Relaxed structures from a DFT study of the aqueous equilibrium [Cu(H2O)6]²⁺ + H2PO2⁻ ⇌ [Cu(H2PO2)(H2O)5]⁺ + H2O; ligand, in any protonation state: hypophosphite

They can include metastable forms and fragments. Learned potentials proposed many of the starting structures.

A dissolved species (1 Cu, 12 H, 7 O and 1 P atoms, charge +1, doublet), relaxed in B3LYP-D4 in a continuum of water:
21
pbc="F F F"
Cu 0.496 -0.184 -0.084
O -0.748 1.03 -0.982
P -2.075 1.543 -0.398
O -2.058 1.859 1.08
H -2.426 2.673 -1.159
H -3.079 0.597 -0.679
O -1.162 -1.74 0.575
O 0.754 -1.16 -1.872
O 0.293 0.787 1.701
O 1.816 -1.493 0.729
O 2.384 1.127 -0.561
H -0.6 1.234 1.673
H -1.834 -1.34 1.15
H -1.664 -2.087 -0.179
H -0.01 -1.039 -2.461
H 0.866 -2.121 -1.779
H 0.273 0.174 2.454
H 1.41 -2.049 1.415
H 2.569 -1.053 1.158
H 2.534 1.202 -1.517
H 2.26 2.041 -0.262

A dissolved species (1 Cu, 10 H, 6 O and 1 P atoms, charge +1, doublet), relaxed in B3LYP-D4 in a continuum of water:
18
pbc="F F F"
Cu -0.474 -0.039 0.57
O 0.634 1.522 0.238
P 2.063 1.533 -0.338
O 2.93 0.363 0.069
H 1.972 1.609 -1.74
H 2.631 2.757 0.057
O -0.458 -1.002 -1.49
O -1.714 -1.412 1.363
O 1.083 -1.112 1.249
O -2.083 1.156 0.304
H -1.191 -0.698 -2.05
H -1.371 -2.321 1.339
H 1.911 -0.716 0.845
H -1.872 1.915 -0.267
H -2.599 -1.455 0.961
H -2.862 0.73 -0.094
H 1.058 -2.046 0.98
H 0.342 -0.787 -1.996

A dissolved species (1 Cu, 8 H, 5 O and 1 P atoms, charge +1, doublet), relaxed in B3LYP-D4 in a continuum of water:
15
pbc="F F F"
Cu -0.154 0.484 0.403
O 0.129 -0.03 -1.422
P 0.392 -1.421 -2.038
O -0.046 -2.592 -1.19
H -0.25 -1.422 -3.288
H 1.765 -1.505 -2.33
O 0.405 2.327 -0.107
O -0.743 -1.309 0.976
O -0.494 1.174 2.234
H -0.342 -1.627 1.802
H -0.55 0.51 2.943
H -0.107 3.057 0.285
H 0.385 2.463 -1.071
H -0.509 -1.969 0.251
H 0.118 1.861 2.552

A dissolved species (1 Cu, 12 H, 7 O and 1 P atoms, charge +1, doublet), relaxed in B3LYP-D4 in a continuum of water:
21
pbc="F F F"
Cu -0.019 -0.165 0.437
O 1.155 -0.489 -1.094
P 1.043 0.19 -2.469
O -0.364 0.395 -2.982
H 1.801 -0.596 -3.356
H 1.723 1.422 -2.413
O -1.69 -0.097 -0.734
O 0.143 2.192 0.318
O -1.14 0.134 2.105
O -0.303 -2.471 0.798
O 1.636 -0.179 1.65
H -2.296 0.613 -0.468
H 1.067 2.478 0.242
H 1.471 -0.58 2.52
H -1.97 -0.372 2.104
H -0.488 -2.706 1.721
H 2.364 -0.69 1.259
H -1.065 -2.811 0.303
H -0.284 2.54 -0.48
H -1.377 0.129 -1.657
H -1.404 1.066 2.195

A dissolved species with 12 outer waters (1 Cu, 36 H, 19 O and 1 P atoms, charge +1, doublet), relaxed in B3LYP-D4 in a continuum of water:
57
pbc="F F F"
Cu 0.957 0.312 0.255
O 2.386 0.101 -1.11
P 2.432 0.605 -2.55
O 1.101 0.594 -3.292
H 3.375 -0.18 -3.236
H 2.955 1.91 -2.57
O -0.487 0.149 -1.142
O 0.916 2.735 -0.085
O -0.423 0.515 1.691
O 1.083 -2.149 0.507
O 2.43 0.4 1.651
H -1.228 0.827 -1.065
H 1.845 2.999 0.099
H 2.082 0.138 2.551
H -1.156 -0.154 1.683
H 0.659 -2.393 1.362
H 3.069 -0.326 1.421
H 0.503 -2.502 -0.198
H 0.704 2.947 -1.022
H -0.062 0.309 -2.021
H -0.855 1.404 1.65
O -0.183 3.058 -2.642
H -1.036 2.756 -2.276
H 0.211 2.248 -3.03
O 3.51 2.855 0.836
H 3.71 3.47 1.557
H 3.246 2.017 1.275
O 1.573 -0.578 3.994
H 0.922 -1.263 3.708
H 1.066 0.037 4.546
O -2.352 -1.366 1.892
H -2.748 -1.754 1.07
H -3.099 -1.098 2.448
O -2.399 1.94 -1.051
H -3.207 1.372 -0.984
H -2.281 2.383 -0.184
O -4.472 0.165 -1.012
H -4.1 -0.73 -0.83
H -5.146 0.3 -0.329
O 0.256 -1.978 -4.057
H -0.345 -1.894 -4.812
H 0.534 -1.056 -3.848
O -1.351 3.02 1.286
H -1.465 3.716 1.949
H -0.469 3.165 0.857
O -0.118 -2.511 2.962
H -0.243 -3.371 3.389
H -1.014 -2.206 2.681
O 3.77 -1.843 0.927
H 4.053 -2.389 1.676
H 2.862 -2.159 0.704
O -0.857 -2.506 -1.545
H -0.822 -1.54 -1.345
H -0.544 -2.528 -2.478
O -3.337 -2.318 -0.463
H -2.519 -2.54 -0.976
H -3.89 -3.114 -0.473
